Relaxed surfaces of In2SnZnP4 (I-4)

Miller indices refer to the conventional cell with roughly a = 5.8 Å, c = 11.6 Å. A slab's termination, or an adsorbate's site, needn't be the most stable one. Unless it was free, the lattice is the bulk crystal's, which may come from another functional.

A (100) slab with S added as an adsorbate (In6P12SSn3Zn3), relaxed in r2SCAN with the first 14 atoms held:
25
Lattice="5.785 0 0 0 11.5358 0 0 0 23.1959" pbc="T T F"
P 2.028 8.066 5.878
P 3.576 9.644 5.976
In 5.696 8.807 7.379
Sn 2.554 0.095 7.453
In 2.533 6.355 7.666
Zn 0.631 2.079 7.838
P 1.421 4.208 8.672
P 4.378 1.417 8.774
P 4.434 7.211 9.049
P 1.494 9.992 9.036
In 2.893 2.889 10.348
Sn 0 5.527 10.348
Zn 2.893 8.589 10.348
In 0 11.474 10.348
P 1.465 7.093 11.637
P 4.375 9.915 11.696
P 1.407 1.399 11.945
P 4.405 4.194 11.964
Sn 2.535 10.903 12.987
Zn 0.45 3.235 13.114
In 5.732 8.404 13.293
In 2.821 5.789 13.394
S 1.488 4.261 14.736
P 3.71 7.76 14.805
P 2.092 9.23 14.799
